Relaxed crystal structures

AgSbO3 (Pnn2), relaxed in r2SCAN:
{"group": "Pnn2", "cell": {"a": 9.382, "b": 9.382, "c": 9.381}, "sites": [["Ag", "4c", 0.1609, 0.339, 0], ["Ag", "4c", 0.1598, 0.6585, 0.3198], ["Ag", "4c", 0.1946, 0.6965, 0.9606], ["Sb", "2a", 0, 0, 0.4951], ["Sb", "2a", 0, 0, 0.8181], ["Sb", "4c", -0.0004, 0.6615, 0.6532], ["Sb", "4c", 0.1615, 0.0026, 0.1559], ["O", "2b", 0, 0.5, 0.515], ["O", "2b", 0, 0.5, 0.7942], ["O", "4c", 0.0011, 0.2142, 0.8239], ["O", "4c", 0.0016, 0.7882, 0.4873], ["O", "4c", 0.0019, 0.8605, 0.1574], ["O", "4c", 0.1395, 0.0027, 0.6563], ["O", "4c", 0.1672, 0.0019, 0.9437], ["O", "4c", 0.1696, -0.0005, 0.3697], ["O", "4c", 0.2137, 0.332, 0.657], ["O", "4c", 0.2122, 0.6687, 0.6549]]}

AgTaO3 (Pnn2), relaxed in r2SCAN:
{"group": "Pnn2", "cell": {"a": 9.412, "b": 9.366, "c": 9.374}, "sites": [["Ag", "4c", 0.1585, 0.3485, 0], ["Ag", "4c", 0.1613, 0.6642, 0.3193], ["Ag", "4c", 0.1719, 0.6809, 0.9846], ["Ta", "2a", 0, 0, 0.4927], ["Ta", "2a", 0, 0, 0.8223], ["Ta", "4c", -0.0068, 0.6645, 0.6538], ["Ta", "4c", 0.164, 0.0155, 0.159], ["O", "2b", 0, 0.5, 0.5234], ["O", "2b", 0, 0.5, 0.792], ["O", "4c", -0.0017, 0.2141, 0.8285], ["O", "4c", 0.0061, 0.7891, 0.4873], ["O", "4c", 0.002, 0.8648, 0.1645], ["O", "4c", 0.1336, 0.0076, 0.6573], ["O", "4c", 0.1647, 0.0056, 0.9491], ["O", "4c", 0.1748, 0.0031, 0.3734], ["O", "4c", 0.2157, 0.3331, 0.6575], ["O", "4c", 0.2077, 0.6732, 0.6546]]}

AgBiO3 (Pnn2), relaxed in r2SCAN:
{"group": "Pnn2", "cell": {"a": 9.734, "b": 9.728, "c": 9.725}, "sites": [["Ag", "4c", 0.1677, 0.3309, 0.996], ["Ag", "4c", 0.1644, 0.6621, 0.3279], ["Ag", "4c", 0.2183, 0.7203, 0.9437], ["Bi", "2a", 0, 0, 0.4972], ["Bi", "2a", 0, 0, 0.8291], ["Bi", "4c", -0.0004, 0.6659, 0.6598], ["Bi", "4c", 0.1658, 0.0025, 0.1634], ["O", "2b", 0, 0.5, 0.5193], ["O", "2b", 0, 0.5, 0.8011], ["O", "4c", -0.0015, 0.2193, 0.8456], ["O", "4c", 0.0047, 0.7835, 0.4784], ["O", "4c", 0.002, 0.8592, 0.1646], ["O", "4c", 0.1406, 0.0069, 0.6631], ["O", "4c", 0.1814, 0.0031, 0.9459], ["O", "4c", 0.1857, 0.0015, 0.382], ["O", "4c", 0.2186, 0.3167, 0.6618], ["O", "4c", 0.2172, 0.6837, 0.6605]]}

Ag2SO2 (P213), relaxed in r2SCAN:
{"group": "P2_13", "cell": {"a": 8.498}, "sites": [["Ag", "4a", 0.3266, 0.3266, 0.3266], ["Ag", "12b", 0.2656, 0.0074, 0.4016], ["S", "4a", 0.1472, 0.1472, 0.1472], ["S", "4a", 0.8577, 0.8577, 0.8577], ["O", "4a", 0.7582, 0.7582, 0.7582], ["O", "12b", 0.9705, 0.9493, 0.7591]]}

AgAsO3 (Pnn2), relaxed in r2SCAN:
{"group": "Pnn2", "cell": {"a": 8.782, "b": 8.772, "c": 8.776}, "sites": [["Ag", "4c", 0.1282, 0.3734, 0.0874], ["Ag", "4c", 0.1285, 0.6274, 0.3307], ["Ag", "4c", 0.1875, 0.6891, 1], ["As", "2a", 0, 0, 0.5316], ["As", "2a", 0, 0, 0.8509], ["As", "4c", -0.0018, 0.6593, 0.6881], ["As", "4c", 0.1595, 0.0027, 0.19], ["O", "2b", 0, 0.5, 0.5495], ["O", "2b", 0, 0.5, 0.8264], ["O", "4c", 0.0065, 0.2135, 0.8503], ["O", "4c", -0.0034, 0.7868, 0.5287], ["O", "4c", -0.0002, 0.8614, 0.1917], ["O", "4c", 0.1383, -0.0024, 0.6907], ["O", "4c", 0.161, -0.0017, 0.9773], ["O", "4c", 0.1605, -0.0046, 0.404], ["O", "4c", 0.2146, 0.3407, 0.6928], ["O", "4c", 0.2125, 0.6623, 0.6901]]}

AgAsO3 (Pn-3), no spin, relaxed in r2SCAN:
{"group": "Pn-3", "origin": 2, "cell": {"a": 8.805}, "sites": [["Ag", "4b", 0, 0, 0], ["Ag", "8e", 0.3785, 0.3785, 0.3785], ["As", "12g", 0.408, 0.75, 0.25], ["O", "12f", 0.6111, 0.25, 0.25], ["O", "24h", 0.5905, 0.2535, 0.5365]]}

AgAsO3 (P6322), relaxed in r2SCAN:
{"group": "P6_322", "cell": {"a": 4.906, "c": 11.442}, "sites": [["Ag", "4f", "1/3", "2/3", 0.5332], ["As", "2b", 0, 0, 0.25], ["As", "2c", "1/3", "2/3", 0.25], ["O", "12i", 0.2831, 0.3345, 0.3409]]}

AgSbO3 (Pnn2), relaxed in r2SCANh:
{"group": "Pnn2", "cell": {"a": 9.363, "b": 9.363, "c": 9.361}, "sites": [["Ag", "4c", 0.1625, 0.3373, 0], ["Ag", "4c", 0.1579, 0.6567, 0.32], ["Ag", "4c", 0.2052, 0.7068, 0.952], ["Sb", "2a", 0, 0, 0.4973], ["Sb", "2a", 0, 0, 0.8192], ["Sb", "4c", -0.0005, 0.6609, 0.6553], ["Sb", "4c", 0.1609, 0.0022, 0.1577], ["O", "2b", 0, 0.5, 0.5173], ["O", "2b", 0, 0.5, 0.7951], ["O", "4c", 0.0014, 0.2133, 0.8237], ["O", "4c", 0.0015, 0.7887, 0.491], ["O", "4c", 0.0016, 0.8611, 0.1589], ["O", "4c", 0.1389, 0.0021, 0.658], ["O", "4c", 0.1654, 0.0018, 0.946], ["O", "4c", 0.1674, -0.0008, 0.3707], ["O", "4c", 0.213, 0.334, 0.6589], ["O", "4c", 0.2116, 0.6666, 0.6565]]}

NaSbO3 (C2/m), no spin, relaxed in r2SCAN:
{"group": "C2/m", "cell": {"a": 5.426, "b": 9.099, "c": 6.2, "beta": 117}, "sites": [["Na", "4i", 0.1892, 0, 0.383], ["Sb", "4g", 0, 0.3301, 0], ["O", "4i", 0.2841, 0, 0.7924], ["O", "8j", 0.2049, 0.3127, 0.8014]]}
